Relaxed structures from a DFT study of the C vacancy at the perfect 60° dislocation in C (Fd-3m)

They can include metastable forms and reference structures, such as a clean host or a free molecule. Learned potentials proposed many of the starting structures, and made any amorphous part.

The defect in the perfect supercell (C575, charge -1, net moment 3 μB), relaxed in r2SCAN:
575
Lattice="13.0796 -12.3316 0 13.0796 12.3316 0 0 0 10.0687" pbc="T T T"
C 13.081 -10.789 0
C 14.534 -10.275 0
C 10.173 -8.736 0
C 14.534 -8.734 0
C 11.627 -8.222 0
C 15.988 -8.22 0
C 7.267 -6.68 0
C 11.627 -6.68 0
C 15.989 -6.679 0
C 8.72 -6.166 0
C 13.08 -6.166 0
C 17.443 -6.164 0
C 8.72 -4.625 0
C 13.08 -4.625 0
C 17.445 -4.623 0
C 5.813 -4.111 0
C 10.173 -4.111 0
C 14.533 -4.111 0
C 18.901 -4.111 0
C 5.814 -2.569 0
C 10.173 -2.57 0
C 14.533 -2.569 0
C 18.896 -2.572 0
C 23.253 -2.582 0
C 2.906 -2.056 0
C 7.267 -2.056 0
C 11.627 -2.056 0
C 15.987 -2.056 0
C 20.349 -2.063 0
C 2.907 -0.514 0
C 7.267 -0.514 0
C 11.627 -0.515 0
C 15.986 -0.514 0
C 20.347 -0.52 0
C 24.71 -0.511 0
C 0.002 0.003 0
C 4.359 -0.001 0
C 8.72 0 0
C 13.08 0 0
C 17.44 0 0
C 21.799 -0.004 0
C 4.36 1.54 0
C 8.72 1.541 0
C 13.079 1.541 0
C 17.439 1.541 0
C 21.799 1.539 0
C 5.811 2.053 0
C 10.174 2.055 0
C 14.533 2.056 0
C 18.893 2.055 0
C 23.252 2.054 0
C 5.812 3.592 0
C 10.173 3.595 0
C 14.532 3.597 0
C 18.893 3.596 0
C 7.26 4.104 0
C 11.625 4.112 0
C 15.986 4.111 0
C 20.346 4.11 0
C 7.279 5.656 0
C 11.622 5.655 0
C 15.986 5.652 0
C 8.72 6.063 0
C 13.078 6.166 0
C 17.439 6.166 0
C 13.081 7.707 0
C 17.44 7.707 0
C 14.534 8.22 0
C 10.27 8.255 0
C 14.533 9.762 0
C 11.63 10.285 0
C 9.44 5.656 1.248
C 10.894 7.712 1.248
C 12.353 -10.277 1.259
C 12.353 -8.735 1.259
C 16.714 -8.734 1.259
C 9.446 -8.222 1.259
C 13.807 -8.221 1.259
C 9.447 -6.68 1.259
C 13.807 -6.68 1.259
C 18.172 -6.677 1.258
C 6.54 -6.166 1.259
C 10.9 -6.166 1.259
C 15.261 -6.166 1.259
C 6.54 -4.625 1.259
C 10.9 -4.625 1.259
C 15.26 -4.624 1.258
C 19.631 -4.62 1.259
C 7.993 -4.111 1.259
C 12.353 -4.111 1.259
C 16.714 -4.111 1.259
C 21.024 -4.076 1.341
C 3.634 -2.569 1.259
C 7.993 -2.57 1.259
C 12.353 -2.57 1.259
C 16.714 -2.569 1.259
C 21.072 -2.582 1.259
C 5.087 -2.056 1.259
C 9.447 -2.056 1.259
C 13.806 -2.056 1.259
C 18.167 -2.056 1.258
C 22.525 -2.063 1.256
C 0.728 -0.513 1.259
C 5.087 -0.514 1.259
C 9.447 -0.514 1.259
C 13.806 -0.514 1.259
C 18.166 -0.515 1.259
C 22.525 -0.52 1.258
C 2.18 0 1.259
C 6.54 -0.001 1.259
C 10.9 -0.001 1.259
C 15.26 0 1.259
C 19.62 -0.001 1.259
C 23.979 -0.001 1.258
C 2.181 1.542 1.259
C 6.54 1.54 1.259
C 10.9 1.54 1.259
C 15.259 1.541 1.259
C 19.619 1.54 1.258
C 23.979 1.54 1.259
C 3.634 2.055 1.259
C 7.993 2.055 1.259
C 12.353 2.055 1.259
C 16.713 2.055 1.259
C 21.073 2.054 1.258
C 7.993 3.595 1.259
C 12.352 3.597 1.259
C 16.712 3.597 1.259
C 21.073 3.596 1.259
C 5.088 4.111 1.258
C 9.45 4.104 1.265
C 13.806 4.111 1.259
C 18.166 4.111 1.259
C 13.805 5.652 1.258
C 18.166 5.652 1.259
C 6.547 6.17 1.256
C 10.894 6.17 1.254
C 15.259 6.166 1.259
C 15.26 7.707 1.259
C 12.36 8.22 1.265
C 16.713 8.221 1.259
C 12.354 9.763 1.259
C 13.807 10.277 1.259
C 13.08 -10.791 2.517
C 14.533 -10.276 2.517
C 10.173 -8.736 2.517
C 14.534 -8.735 2.518
C 11.626 -8.222 2.517
C 15.987 -8.221 2.517
C 7.267 -6.68 2.517
C 11.627 -6.68 2.517
C 15.987 -6.679 2.517
C 8.72 -6.166 2.517
C 13.08 -6.166 2.517
C 17.441 -6.165 2.517
C 8.72 -4.625 2.517
C 13.08 -4.625 2.517
C 17.436 -4.624 2.52
C 5.814 -4.111 2.518
C 10.173 -4.111 2.517
C 14.533 -4.111 2.517
C 18.884 -4.112 2.52
C 5.813 -2.57 2.518
C 10.173 -2.57 2.517
C 14.533 -2.569 2.517
C 18.892 -2.568 2.518
C 23.25 -2.572 2.514
C 2.907 -2.055 2.518
C 7.267 -2.056 2.518
C 11.627 -2.056 2.517
C 15.986 -2.055 2.517
C 20.344 -2.047 2.52
C 2.907 -0.514 2.518
C 7.267 -0.514 2.518
C 11.627 -0.515 2.518
C 15.986 -0.514 2.517
C 20.344 -0.511 2.52
C 24.706 -0.515 2.517
C 0 0 2.517
C 4.36 0 2.518
C 8.72 -0.001 2.518
C 13.08 0 2.517
C 17.44 0 2.517
C 21.799 -0.001 2.517
C 4.361 1.542 2.518
C 8.72 1.54 2.518
C 13.079 1.542 2.517
C 17.439 1.541 2.517
C 21.799 1.54 2.517
C 5.814 2.056 2.517
C 10.174 2.053 2.519
C 14.533 2.056 2.517
C 18.893 2.055 2.517
C 23.253 2.055 2.517
C 5.814 3.598 2.517
C 10.174 3.592 2.519
C 14.532 3.597 2.517
C 18.893 3.597 2.517
C 7.267 4.112 2.517
C 11.626 4.111 2.517
C 15.986 4.111 2.517
C 20.346 4.11 2.517
C 7.268 5.655 2.514
C 11.623 5.655 2.514
C 15.986 5.652 2.517
C 8.719 6.17 2.51
C 13.079 6.166 2.517
C 17.439 6.166 2.517
C 8.713 7.712 2.505
C 13.084 7.708 2.519
C 17.44 7.707 2.518
C 10.169 8.221 2.51
C 14.536 8.221 2.519
C 14.534 9.762 2.518
C 11.625 10.275 2.517
C 12.353 -10.277 3.776
C 12.353 -8.735 3.776
C 16.714 -8.735 3.776
C 9.446 -8.222 3.776
C 13.806 -8.221 3.776
C 9.447 -6.68 3.776
C 13.807 -6.68 3.776
C 18.167 -6.679 3.776
C 6.54 -6.166 3.776
C 10.9 -6.166 3.776
C 15.26 -6.166 3.776
C 6.54 -4.625 3.776
C 10.9 -4.625 3.776
C 15.258 -4.624 3.777
C 19.619 -4.624 3.776
C 7.993 -4.111 3.776
C 12.353 -4.111 3.776
C 16.709 -4.111 3.777
C 21.075 -4.112 3.782
C 3.634 -2.569 3.776
C 7.993 -2.57 3.776
C 12.353 -2.57 3.776
C 16.712 -2.569 3.777
C 21.072 -2.568 3.776
C 5.087 -2.055 3.776
C 9.447 -2.056 3.776
C 13.806 -2.055 3.776
C 18.165 -2.055 3.776
C 22.526 -2.057 3.775
C 0.727 -0.514 3.776
C 5.087 -0.514 3.776
C 9.447 -0.515 3.776
C 13.806 -0.514 3.776
C 18.165 -0.513 3.777
C 22.526 -0.515 3.776
C 2.18 0 3.776
C 6.54 0 3.776
C 10.9 -0.001 3.777
C 15.259 0 3.776
C 19.618 0.003 3.777
C 23.979 -0.001 3.776
C 2.18 1.541 3.776
C 6.54 1.542 3.776
C 10.9 1.54 3.777
C 15.259 1.542 3.776
C 19.618 1.543 3.777
C 23.979 1.541 3.776
C 3.634 2.055 3.776
C 7.994 2.056 3.776
C 12.353 2.055 3.776
C 16.713 2.056 3.776
C 21.073 2.055 3.776
C 7.993 3.598 3.776
C 12.352 3.598 3.776
C 16.712 3.597 3.776
C 21.073 3.596 3.776
C 5.087 4.111 3.776
C 9.447 4.111 3.775
C 13.806 4.111 3.776
C 18.166 4.111 3.776
C 9.444 5.655 3.772
C 13.805 5.652 3.776
C 18.166 5.652 3.776
C 6.541 6.166 3.775
C 10.898 6.167 3.774
C 15.259 6.166 3.776
C 10.896 7.708 3.772
C 15.261 7.707 3.777
C 12.352 8.221 3.775
C 16.714 8.221 3.777
C 12.352 9.762 3.776
C 13.806 10.276 3.776
C 13.08 -10.791 5.035
C 14.533 -10.277 5.035
C 10.173 -8.736 5.035
C 14.533 -8.735 5.035
C 11.626 -8.222 5.035
C 15.986 -8.221 5.035
C 7.267 -6.68 5.035
C 11.627 -6.68 5.035
C 15.987 -6.679 5.035
C 8.72 -6.166 5.035
C 13.08 -6.166 5.035
C 17.44 -6.166 5.035
C 8.72 -4.625 5.035
C 13.079 -4.625 5.035
C 17.438 -4.624 5.035
C 5.814 -4.111 5.035
C 10.173 -4.111 5.035
C 14.531 -4.111 5.035
C 18.892 -4.111 5.035
C 5.814 -2.569 5.035
C 10.173 -2.57 5.035
C 14.532 -2.569 5.035
C 18.892 -2.569 5.035
C 23.252 -2.57 5.035
C 2.907 -2.055 5.035
C 7.267 -2.056 5.035
C 11.627 -2.056 5.035
C 15.985 -2.055 5.035
C 20.346 -2.054 5.035
C 2.907 -0.514 5.035
C 7.267 -0.514 5.035
C 11.627 -0.515 5.035
C 15.986 -0.513 5.035
C 20.345 -0.513 5.035
C 24.706 -0.515 5.035
C 0 -0.001 5.035
C 4.36 0 5.035
C 8.72 0 5.035
C 13.08 0 5.035
C 17.439 0.001 5.035
C 21.799 -0.001 5.035
C 4.36 1.542 5.035
C 8.72 1.541 5.035
C 13.079 1.542 5.035
C 17.439 1.542 5.035
C 21.799 1.541 5.035
C 5.814 2.056 5.035
C 10.173 2.055 5.035
C 14.533 2.055 5.035
C 18.892 2.057 5.035
C 23.253 2.055 5.035
C 5.814 3.597 5.035
C 10.172 3.598 5.035
C 14.532 3.597 5.035
C 18.892 3.598 5.035
C 7.267 4.111 5.035
C 11.626 4.112 5.035
C 15.986 4.111 5.035
C 20.346 4.11 5.035
C 7.267 5.653 5.035
C 11.624 5.654 5.035
C 15.986 5.652 5.035
C 8.72 6.167 5.035
C 13.078 6.166 5.035
C 17.44 6.166 5.035
C 8.718 7.709 5.035
C 13.078 7.708 5.035
C 17.441 7.707 5.035
C 10.172 8.221 5.035
C 14.533 8.221 5.035
C 14.533 9.762 5.035
C 11.626 10.275 5.035
C 12.353 -10.277 6.293
C 12.353 -8.735 6.293
C 16.714 -8.735 6.293
C 9.447 -8.222 6.293
C 13.806 -8.221 6.293
C 9.447 -6.68 6.293
C 13.807 -6.68 6.293
C 18.167 -6.679 6.294
C 6.54 -6.166 6.293
C 10.9 -6.166 6.293
C 15.26 -6.166 6.293
C 6.54 -4.625 6.293
C 10.9 -4.625 6.293
C 15.258 -4.624 6.292
C 19.619 -4.624 6.293
C 7.993 -4.111 6.293
C 12.353 -4.111 6.293
C 16.71 -4.111 6.292
C 21.075 -4.112 6.287
C 3.634 -2.569 6.293
C 7.994 -2.57 6.293
C 12.353 -2.57 6.293
C 16.712 -2.569 6.293
C 21.072 -2.568 6.293
C 5.087 -2.055 6.293
C 9.447 -2.056 6.293
C 13.806 -2.055 6.293
C 18.165 -2.055 6.293
C 22.526 -2.057 6.294
C 0.727 -0.514 6.293
C 5.087 -0.514 6.293
C 9.447 -0.515 6.293
C 13.806 -0.514 6.293
C 18.165 -0.513 6.293
C 22.526 -0.515 6.293
C 2.18 0 6.293
C 6.54 0 6.293
C 10.9 -0.001 6.293
C 15.259 0 6.293
C 19.619 0.003 6.292
C 23.979 -0.001 6.293
C 2.18 1.541 6.293
C 6.54 1.542 6.293
C 10.9 1.54 6.293
C 15.259 1.542 6.293
C 19.618 1.543 6.292
C 23.979 1.541 6.293
C 3.634 2.055 6.293
C 7.994 2.056 6.293
C 12.353 2.055 6.293
C 16.713 2.056 6.293
C 21.073 2.055 6.293
C 7.993 3.598 6.294
C 12.352 3.598 6.293
C 16.712 3.597 6.293
C 21.073 3.596 6.293
C 5.087 4.111 6.293
C 9.447 4.111 6.294
C 13.806 4.111 6.293
C 18.166 4.111 6.293
C 9.444 5.655 6.297
C 13.805 5.652 6.293
C 18.166 5.652 6.293
C 6.541 6.166 6.294
C 10.898 6.167 6.295
C 15.259 6.166 6.293
C 10.896 7.709 6.297
C 15.261 7.707 6.293
C 12.352 8.221 6.294
C 16.714 8.221 6.293
C 12.352 9.762 6.294
C 13.806 10.276 6.293
C 17.436 -4.624 7.549
C 18.884 -4.112 7.549
C 20.344 -2.047 7.549
C 20.344 -0.511 7.549
C 10.174 2.053 7.55
C 14.536 8.221 7.55
C 13.08 -10.791 7.552
C 14.533 -10.276 7.552
C 10.173 -8.736 7.552
C 14.534 -8.735 7.552
C 11.626 -8.222 7.552
C 15.987 -8.221 7.552
C 7.267 -6.68 7.552
C 11.627 -6.68 7.552
C 15.988 -6.679 7.552
C 8.72 -6.166 7.552
C 13.08 -6.166 7.552
C 17.441 -6.165 7.552
C 8.72 -4.625 7.552
C 13.08 -4.625 7.552
C 5.813 -4.111 7.552
C 10.173 -4.111 7.552
C 14.533 -4.111 7.552
C 5.814 -2.569 7.552
C 10.173 -2.57 7.552
C 14.533 -2.569 7.552
C 18.892 -2.568 7.551
C 23.25 -2.572 7.555
C 2.907 -2.055 7.551
C 7.267 -2.056 7.552
C 11.627 -2.056 7.552
C 15.986 -2.055 7.552
C 2.907 -0.514 7.552
C 7.267 -0.514 7.552
C 11.627 -0.515 7.552
C 15.986 -0.514 7.552
C 24.706 -0.515 7.552
C 0 0 7.552
C 4.36 0 7.552
C 8.72 -0.001 7.551
C 13.08 0 7.552
C 17.44 0 7.552
C 21.799 -0.001 7.552
C 4.361 1.542 7.552
C 8.72 1.54 7.551
C 13.079 1.542 7.552
C 17.439 1.541 7.552
C 21.799 1.54 7.552
C 5.814 2.056 7.552
C 14.533 2.056 7.552
C 18.893 2.055 7.552
C 23.253 2.055 7.552
C 5.814 3.598 7.552
C 10.174 3.592 7.55
C 14.532 3.597 7.552
C 18.893 3.597 7.552
C 7.267 4.112 7.552
C 11.626 4.111 7.552
C 15.986 4.111 7.552
C 20.346 4.11 7.552
C 7.269 5.655 7.555
C 11.623 5.655 7.555
C 15.986 5.652 7.552
C 8.719 6.17 7.559
C 13.079 6.166 7.552
C 17.439 6.166 7.552
C 8.713 7.712 7.564
C 13.084 7.708 7.55
C 17.44 7.707 7.552
C 10.169 8.221 7.559
C 14.534 9.763 7.551
C 11.625 10.275 7.552
C 21.024 -4.076 8.728
C 12.353 -10.277 8.81
C 12.353 -8.735 8.81
C 16.714 -8.734 8.81
C 9.447 -8.222 8.81
C 13.807 -8.221 8.81
C 9.447 -6.68 8.81
C 13.807 -6.68 8.81
C 18.172 -6.677 8.811
C 6.54 -6.166 8.81
C 10.9 -6.166 8.81
C 15.261 -6.166 8.811
C 6.54 -4.625 8.81
C 10.9 -4.625 8.81
C 15.26 -4.624 8.811
C 19.632 -4.62 8.811
C 7.993 -4.111 8.81
C 12.353 -4.111 8.81
C 16.714 -4.111 8.811
C 3.634 -2.569 8.81
C 7.993 -2.57 8.81
C 12.353 -2.57 8.81
C 16.714 -2.569 8.81
C 21.072 -2.582 8.811
C 5.087 -2.056 8.81
C 9.447 -2.056 8.81
C 13.807 -2.056 8.81
C 18.167 -2.056 8.811
C 22.525 -2.063 8.813
C 0.728 -0.513 8.81
C 5.087 -0.514 8.81
C 9.447 -0.514 8.81
C 13.806 -0.514 8.81
C 18.166 -0.515 8.81
C 22.525 -0.52 8.811
C 2.18 0 8.81
C 6.54 0 8.81
C 10.9 -0.001 8.81
C 15.26 0 8.81
C 19.62 -0.001 8.81
C 23.979 -0.001 8.811
C 2.181 1.542 8.81
C 6.54 1.54 8.81
C 10.9 1.54 8.81
C 15.259 1.541 8.81
C 19.619 1.54 8.811
C 23.979 1.54 8.81
C 3.634 2.055 8.81
C 7.993 2.055 8.81
C 12.353 2.055 8.81
C 16.713 2.055 8.81
C 21.073 2.054 8.811
C 7.993 3.595 8.81
C 12.352 3.597 8.811
C 16.712 3.597 8.81
C 21.073 3.596 8.81
C 5.088 4.111 8.811
C 9.45 4.104 8.804
C 13.806 4.111 8.81
C 18.166 4.111 8.81
C 9.44 5.656 8.821
C 13.805 5.653 8.811
C 18.166 5.652 8.81
C 6.547 6.17 8.813
C 10.894 6.17 8.815
C 15.259 6.166 8.81
C 10.894 7.712 8.821
C 15.26 7.707 8.81
C 12.36 8.22 8.804
C 16.713 8.221 8.81
C 12.354 9.763 8.81
C 13.807 10.277 8.81
